Relaxed structures from a DFT study of the gas-phase reaction MoOF4 + SiH(OSiH3)3 → MoH(OSi(OSiH3)3)F4; second reactant: a molecular model of a hydride, surface modeled: silica

They can include metastable forms and fragments. Learned potentials proposed many of the starting structures.

A free molecule (4 F, 10 H, 1 Mo, 4 O and 4 Si atoms, singlet), relaxed in ωB97X-D3(BJ):
23
pbc="F F F"
Mo 0.405 -2.166 -1.226
F 0.064 -1.971 -3.028
F 1.36 -1.555 0.282
F -0.347 -3.823 -1.489
F 2.059 -2.896 -1.547
H -0.604 -2.462 0.041
O -0.431 -0.557 -1.106
Si -0.365 0.772 -0.096
O -0.686 0.3 1.407
Si 0.064 -0.346 2.731
H -0.106 -1.818 2.721
H 1.499 0.02 2.734
H -0.607 0.222 3.925
O -1.494 1.797 -0.597
Si -3.008 2.245 -0.118
H -2.929 2.973 1.172
H -3.564 3.128 -1.169
H -3.86 1.04 0.041
O 1.104 1.407 -0.258
Si 2.549 1.009 -0.942
H 2.33 -0.084 -1.93
H 3.498 0.563 0.1
H 3.069 2.201 -1.649
